Relaxed point defects in Ga2MgGeP4 (Pmn21)

Each is one defect in a periodic cell, named by the atoms that it adds and removes. Nearby atoms may have rearranged, and its site needn't be the most stable one. Unless it was free, the lattice is the bulk crystal's, which may come from another functional.

Ge in place of one Ga atom (Ga39Ge21Mg20P80, charge +1), relaxed in r2SCAN:
160
Lattice="15.7209 0 0 7.8604 -6.7176 -12.8284 7.8604 13.4352 -6.4142" pbc="T T T"
P 13.844 2.271 -16.868
P 17.6 2.269 -16.866
P 21.703 2.274 -16.868
P 25.461 2.279 -16.868
P 19.646 5.432 -16.902
P 27.509 5.437 -16.909
P 15.718 5.661 -16.728
P 23.581 5.675 -16.73
Mg 27.511 1.084 -16.052
Ge 15.701 7.895 -16.055
Mg 19.653 1.076 -16.045
Ge 15.72 1.197 -16.038
Ge 23.585 1.206 -16.04
Ga 13.76 4.47 -16.032
Ga 17.669 4.466 -16.026
Ga 21.638 4.476 -16.031
Ga 25.529 4.48 -16.031
Mg 19.678 7.784 -16.041
Mg 27.505 7.792 -16.042
Ge 23.586 7.91 -16.037
P 9.904 -2.277 -13.654
P 13.668 -2.261 -13.665
P 17.771 -2.271 -13.662
P 21.525 -2.267 -13.663
P 15.719 1.284 -13.699
P 23.582 1.283 -13.701
P 13.664 4.444 -13.661
P 17.768 4.446 -13.657
P 21.529 4.447 -13.66
P 25.63 4.446 -13.658
P 15.727 8.003 -13.716
P 23.582 8.001 -13.699
P 11.777 1.04 -13.526
P 19.647 1.044 -13.521
P 11.793 7.759 -13.521
P 19.649 7.761 -13.524
Ge 9.84 -4.47 -12.83
Ga 17.703 -4.471 -12.824
Ga 21.585 -4.456 -12.811
Ga 13.761 -4.446 -12.812
Ge 11.808 -1.187 -12.815
Ge 19.644 -1.193 -12.831
Mg 15.728 -1.071 -12.838
Mg 23.553 -1.064 -12.829
Ga 13.741 2.24 -12.826
Ga 17.699 2.243 -12.822
Ga 21.598 2.241 -12.825
Ga 25.557 2.245 -12.821
Ge 11.789 5.52 -12.831
Ge 19.65 5.518 -12.834
Mg 15.717 5.64 -12.84
Mg 23.581 5.642 -12.837
Ga 13.742 8.959 -12.831
Ga 17.705 8.955 -12.825
Ga 21.603 8.959 -12.828
Ga 25.565 8.957 -12.827
P 9.748 -4.442 -10.463
P 17.6 -4.445 -10.452
P 11.801 -1.276 -10.482
P 19.65 -1.283 -10.491
P 13.845 2.272 -10.453
P 21.702 2.274 -10.452
P 11.79 5.434 -10.491
P 19.651 5.436 -10.493
P 13.845 8.991 -10.456
P 17.6 8.99 -10.454
P 21.702 8.99 -10.455
P 25.46 8.987 -10.455
P 13.847 -4.438 -10.448
P 21.698 -4.436 -10.446
P 9.742 2.275 -10.45
P 17.6 2.273 -10.448
P 7.855 -1.033 -10.315
P 15.725 -1.041 -10.316
P 15.72 5.678 -10.316
P 23.581 5.676 -10.314
Ga 9.807 -2.206 -9.627
Ga 13.786 -2.235 -9.609
Ga 17.669 -2.242 -9.617
Ga 21.629 -2.23 -9.611
Mg 11.795 1.093 -9.623
Mg 19.652 1.079 -9.632
Ge 7.861 1.21 -9.622
Ge 15.721 1.197 -9.624
Ga 9.808 4.48 -9.619
Ga 13.774 4.477 -9.621
Ga 17.668 4.48 -9.623
Ga 21.633 4.479 -9.621
Mg 11.793 7.795 -9.636
Mg 19.651 7.795 -9.631
Ge 15.721 7.916 -9.626
Ge 23.58 7.914 -9.627
Ga 9.813 11.186 -9.626
Ga 13.774 11.195 -9.626
Ga 17.669 11.193 -9.622
Ga 21.624 11.191 -9.622
P 9.912 -2.281 -7.256
P 7.862 1.284 -7.283
P 15.721 1.281 -7.283
P 7.856 7.999 -7.288
P 15.715 8.013 -7.286
P 9.902 11.153 -7.251
P 5.809 -2.268 -7.242
P 13.671 -2.269 -7.24
P 17.769 -2.273 -7.242
P 9.912 4.449 -7.245
P 13.669 4.449 -7.245
P 21.528 4.448 -7.246
P 17.768 4.455 -7.246
P 13.655 11.186 -7.248
P 17.769 11.169 -7.248
P 21.524 11.167 -7.249
P 11.789 1.047 -7.101
P 19.655 1.045 -7.107
P 11.788 7.766 -7.111
P 19.646 7.766 -7.106
Ge 11.79 -1.195 -6.425
Ge 19.647 -1.195 -6.423
Mg 7.864 -1.076 -6.427
Mg 15.723 -1.075 -6.418
Ga 5.883 2.244 -6.413
Ga 9.841 2.247 -6.409
Ga 13.744 2.243 -6.413
Ga 17.706 2.245 -6.434
Ge 11.791 5.525 -6.421
Ge 19.651 5.525 -6.423
Mg 7.86 5.641 -6.427
Mg 15.717 5.65 -6.424
Ga 9.836 8.948 -6.41
Ga 13.734 8.967 -6.413
Ga 17.699 8.965 -6.413
Ga 21.601 8.958 -6.413
Ge 11.764 12.225 -6.407
Ge 19.649 12.238 -6.419
Mg 7.859 12.325 -6.413
Mg 15.72 12.356 -6.421
P 3.93 -1.285 -4.079
P 11.788 -1.285 -4.084
P 17.611 2.273 -4.051
P 11.793 5.435 -4.079
P 19.652 5.439 -4.075
P 5.988 2.276 -4.036
P 9.74 2.274 -4.035
P 13.849 2.273 -4.03
P 7.862 -1.044 -3.903
P 15.722 -1.044 -3.886
P 7.863 5.677 -3.902
P 15.723 5.679 -3.891
Mg 3.937 1.077 -3.251
Mg 11.791 1.074 -3.226
Ge 7.863 1.194 -3.214
Ge 15.738 1.199 -3.236
Ga 5.917 4.482 -3.215
Ga 9.811 4.478 -3.208
Ga 13.772 4.479 -3.208
Ga 17.668 4.472 -3.237
P 7.854 1.278 -0.872
P 15.736 1.276 -0.861
P 11.797 1.042 -0.701
P 3.915 1.061 -0.7

Mg in place of one Ga atom (Ga39Ge20Mg21P80, charge -1), relaxed in r2SCAN:
160
Lattice="15.7209 0 0 7.8604 -6.7176 -12.8284 7.8604 13.4352 -6.4142" pbc="T T T"
P 13.841 2.27 -16.858
P 17.6 2.274 -16.86
P 21.704 2.268 -16.856
P 25.46 2.263 -16.855
P 19.662 5.432 -16.903
P 27.516 5.432 -16.897
P 15.726 5.686 -16.719
P 23.584 5.676 -16.72
Mg 19.651 1.078 -16.039
Mg 27.514 1.068 -16.03
Ge 15.721 1.197 -16.031
Ge 23.575 1.187 -16.03
Ga 13.786 4.481 -16.031
Ga 17.673 4.483 -16.035
Ga 21.633 4.476 -16.029
Ga 25.532 4.472 -16.031
Mg 19.636 7.798 -16.038
Mg 27.517 7.797 -16.04
Ge 15.725 7.924 -15.993
Ge 23.577 7.919 -16.035
P 13.669 -2.279 -13.651
P 21.53 -2.275 -13.65
P 9.92 -2.167 -13.696
P 15.724 1.287 -13.689
P 23.578 1.29 -13.69
P 17.776 4.449 -13.654
P 25.633 4.447 -13.655
P 13.677 4.467 -13.654
P 21.529 4.452 -13.652
P 15.702 7.994 -13.654
P 23.576 8 -13.691
P 17.769 -2.271 -13.647
P 19.655 1.048 -13.514
P 11.821 1.075 -13.507
P 11.781 7.767 -13.511
P 19.652 7.764 -13.506
Mg 9.86 -4.493 -12.842
Ga 13.757 -4.504 -12.837
Ga 17.699 -4.479 -12.818
Ga 21.578 -4.498 -12.836
Ge 11.787 -1.173 -12.849
Ge 19.655 -1.196 -12.834
Mg 15.712 -1.08 -12.833
Mg 23.594 -1.074 -12.833
Ga 17.707 2.243 -12.823
Ga 21.604 2.249 -12.823
Ga 25.571 2.239 -12.825
Ga 13.752 2.265 -12.82
Ge 11.79 5.527 -12.831
Ge 19.653 5.528 -12.825
Mg 15.728 5.64 -12.822
Mg 23.584 5.641 -12.833
Ga 13.732 8.957 -12.804
Ga 17.696 8.965 -12.82
Ga 21.6 8.96 -12.815
Ga 25.554 8.961 -12.816
P 13.84 -4.45 -10.452
P 11.778 -1.288 -10.497
P 19.651 -1.281 -10.489
P 11.791 5.436 -10.489
P 19.652 5.432 -10.483
P 21.703 -4.457 -10.449
P 9.723 -4.45 -10.356
P 17.601 -4.446 -10.443
P 9.737 2.269 -10.447
P 13.843 2.276 -10.444
P 17.602 2.271 -10.448
P 21.703 2.272 -10.447
P 13.838 8.987 -10.434
P 17.6 8.989 -10.442
P 21.704 8.988 -10.44
P 25.461 8.989 -10.44
P 7.864 -1.053 -10.3
P 15.717 -1.044 -10.305
P 15.724 5.669 -10.302
P 23.585 5.673 -10.309
Ga 9.811 -2.264 -9.582
Ga 21.632 -2.254 -9.621
Ga 13.757 -2.244 -9.624
Ga 17.67 -2.241 -9.617
Mg 11.789 1.063 -9.636
Mg 19.652 1.076 -9.622
Ge 7.857 1.184 -9.622
Ge 15.721 1.197 -9.619
Ga 9.811 4.472 -9.615
Ga 13.771 4.479 -9.613
Ga 17.673 4.47 -9.608
Ga 21.636 4.475 -9.615
Mg 11.79 7.793 -9.617
Mg 19.652 7.793 -9.627
Ge 15.722 7.911 -9.616
Ge 23.582 7.912 -9.615
Ga 9.809 11.198 -9.608
Ga 13.776 11.191 -9.602
Ga 17.672 11.193 -9.609
Ga 21.645 11.195 -9.609
P 7.856 1.282 -7.28
P 15.718 1.284 -7.28
P 7.866 8.002 -7.273
P 15.739 7.972 -7.276
P 5.807 -2.278 -7.241
P 9.908 -2.252 -7.208
P 13.662 -2.272 -7.244
P 17.776 -2.272 -7.243
P 9.907 4.442 -7.239
P 13.663 4.446 -7.244
P 17.78 4.429 -7.237
P 21.534 4.446 -7.244
P 13.703 11.108 -7.233
P 9.932 11.176 -7.234
P 17.774 11.155 -7.232
P 21.538 11.159 -7.234
P 11.784 1.04 -7.109
P 19.647 1.041 -7.098
P 11.792 7.753 -7.093
P 19.657 7.758 -7.104
Ge 11.793 -1.193 -6.399
Ge 19.656 -1.201 -6.41
Mg 7.85 -1.074 -6.409
Mg 15.719 -1.083 -6.435
Ga 5.88 2.241 -6.406
Ga 9.839 2.237 -6.407
Ga 13.731 2.241 -6.418
Ga 17.699 2.232 -6.378
Ge 11.785 5.516 -6.412
Ge 19.655 5.519 -6.419
Mg 7.861 5.642 -6.415
Mg 15.726 5.619 -6.427
Ga 13.76 8.924 -6.402
Ga 9.849 8.972 -6.407
Ga 17.708 8.951 -6.402
Ga 21.602 8.959 -6.405
Ge 11.85 12.22 -6.424
Ge 19.654 12.238 -6.414
Mg 7.865 12.381 -6.425
Mg 15.724 12.359 -6.42
P 3.934 -1.288 -4.071
P 11.798 -1.281 -4.058
P 13.818 2.278 -4.058
P 11.784 5.435 -4.07
P 19.655 5.433 -4.088
P 5.979 2.273 -4.037
P 9.739 2.272 -4.035
P 17.577 2.271 -4.011
P 15.722 -1.056 -3.922
P 7.86 -1.041 -3.886
P 7.859 5.674 -3.892
P 15.705 5.676 -3.915
Mg 3.928 1.074 -3.204
Mg 11.788 1.082 -3.2
Ge 7.859 1.201 -3.202
Ge 15.673 1.182 -3.213
Ga 5.907 4.475 -3.193
Ga 9.806 4.475 -3.196
Ga 13.767 4.474 -3.198
Ga 17.665 4.502 -3.2
P 7.884 1.284 -0.865
P 15.621 1.256 -0.916
P 4.041 0.969 -0.716
P 11.761 1.043 -0.679

Ga in place of one Ge atom (Ga41Ge19Mg20P80, charge -1), relaxed in r2SCAN:
160
Lattice="15.7209 0 0 7.8604 -6.7176 -12.8284 7.8604 13.4352 -6.4142" pbc="T T T"
P 13.835 2.245 -16.859
P 17.608 2.244 -16.859
P 21.7 2.269 -16.86
P 25.463 2.269 -16.859
P 19.639 5.429 -16.896
P 27.524 5.429 -16.896
P 15.721 5.648 -16.722
P 23.582 5.675 -16.718
Mg 19.656 1.064 -16.039
Mg 27.508 1.065 -16.039
Ge 15.72 1.182 -16.037
Ge 23.581 1.194 -16.036
Ga 13.806 4.463 -16.047
Ga 17.636 4.462 -16.048
Ga 21.625 4.478 -16.033
Ga 25.538 4.478 -16.033
Mg 19.626 7.804 -16.048
Mg 27.539 7.804 -16.047
Ga 15.721 7.903 -16.035
Ge 23.581 7.919 -16.037
P 9.915 -2.273 -13.66
P 13.666 -2.274 -13.652
P 17.773 -2.275 -13.651
P 21.524 -2.271 -13.661
P 15.72 1.275 -13.694
P 23.58 1.272 -13.694
P 13.672 4.445 -13.661
P 17.767 4.444 -13.66
P 21.528 4.445 -13.657
P 25.633 4.443 -13.655
P 15.72 8.002 -13.682
P 23.579 7.999 -13.695
P 11.791 1.047 -13.517
P 19.648 1.047 -13.517
P 11.801 7.763 -13.513
P 19.636 7.763 -13.514
Ga 9.848 -4.472 -12.798
Ga 13.733 -4.484 -12.823
Ga 17.709 -4.484 -12.822
Ga 21.593 -4.471 -12.8
Ge 11.788 -1.192 -12.826
Ge 19.653 -1.192 -12.826
Mg 15.721 -1.082 -12.831
Mg 23.581 -1.091 -12.825
Ga 13.742 2.247 -12.825
Ga 17.699 2.247 -12.824
Ga 21.602 2.239 -12.824
Ga 25.56 2.239 -12.823
Ge 11.796 5.522 -12.836
Ge 19.645 5.521 -12.837
Mg 23.581 5.639 -12.839
Mg 15.721 5.665 -12.842
Ga 21.591 8.95 -12.827
Ga 25.57 8.95 -12.825
Ga 13.772 8.95 -12.811
Ga 17.67 8.951 -12.81
P 9.746 -4.445 -10.459
P 21.697 -4.445 -10.46
P 11.799 -1.256 -10.485
P 19.642 -1.256 -10.484
P 11.793 5.431 -10.49
P 19.649 5.431 -10.491
P 13.836 -4.454 -10.447
P 17.607 -4.454 -10.446
P 9.735 2.272 -10.448
P 13.846 2.277 -10.448
P 17.596 2.278 -10.447
P 21.707 2.272 -10.448
P 13.838 8.996 -10.434
P 17.604 8.996 -10.433
P 21.7 8.988 -10.45
P 25.462 8.987 -10.448
P 7.861 -1.054 -10.304
P 15.721 -1.049 -10.306
P 15.721 5.677 -10.31
P 23.582 5.678 -10.312
Ga 9.825 -2.269 -9.638
Ga 21.617 -2.268 -9.638
Ga 13.765 -2.245 -9.619
Ga 17.676 -2.245 -9.619
Mg 11.794 1.092 -9.625
Mg 19.649 1.092 -9.625
Ge 7.859 1.181 -9.626
Ge 15.72 1.194 -9.623
Ga 9.81 4.475 -9.62
Ga 13.778 4.481 -9.615
Ga 17.664 4.481 -9.615
Ga 21.632 4.476 -9.62
Mg 11.794 7.792 -9.629
Mg 19.649 7.792 -9.629
Ge 15.72 7.919 -9.619
Ge 23.58 7.918 -9.621
Ga 9.809 11.192 -9.613
Ga 13.77 11.196 -9.61
Ga 17.672 11.195 -9.609
Ga 21.633 11.193 -9.614
P 5.805 -2.28 -7.252
P 9.914 -2.281 -7.251
P 7.86 1.276 -7.282
P 15.719 1.279 -7.282
P 7.859 7.999 -7.279
P 15.72 8.001 -7.276
P 13.668 -2.275 -7.241
P 17.772 -2.276 -7.24
P 9.91 4.445 -7.244
P 13.668 4.443 -7.24
P 17.771 4.441 -7.239
P 21.529 4.446 -7.244
P 9.909 11.164 -7.241
P 13.669 11.167 -7.236
P 17.77 11.166 -7.234
P 21.531 11.165 -7.242
P 11.788 1.042 -7.1
P 19.651 1.042 -7.1
P 11.789 7.76 -7.105
P 19.649 7.76 -7.105
Ge 11.782 -1.205 -6.42
Ge 19.659 -1.204 -6.42
Mg 7.86 -1.093 -6.434
Mg 15.721 -1.082 -6.42
Ga 5.883 2.239 -6.41
Ga 9.838 2.239 -6.409
Ga 13.74 2.237 -6.405
Ga 17.701 2.236 -6.404
Ge 11.79 5.521 -6.417
Ge 19.65 5.52 -6.417
Mg 7.86 5.639 -6.42
Mg 15.721 5.641 -6.423
Ga 9.842 8.959 -6.403
Ga 13.74 8.96 -6.407
Ga 17.701 8.96 -6.406
Ga 21.6 8.959 -6.403
Ge 11.789 12.24 -6.409
Ge 19.653 12.241 -6.409
Mg 7.86 12.359 -6.391
Mg 15.72 12.359 -6.413
P 3.928 -1.285 -4.077
P 11.793 -1.285 -4.077
P 11.793 5.425 -4.077
P 19.649 5.426 -4.077
P 5.983 2.268 -4.035
P 9.739 2.268 -4.034
P 13.845 2.269 -4.033
P 17.597 2.268 -4.032
P 7.861 -1.048 -3.9
P 15.721 -1.045 -3.897
P 7.861 5.659 -3.895
P 15.721 5.672 -3.9
Mg 3.929 1.073 -3.218
Mg 11.793 1.073 -3.217
Ge 7.86 1.19 -3.206
Ge 15.72 1.192 -3.193
Ga 5.908 4.471 -3.198
Ga 9.813 4.47 -3.198
Ga 13.773 4.473 -3.2
Ga 17.669 4.472 -3.2
P 7.859 1.283 -0.865
P 15.719 1.286 -0.86
P 3.928 1.038 -0.701
P 11.79 1.038 -0.701
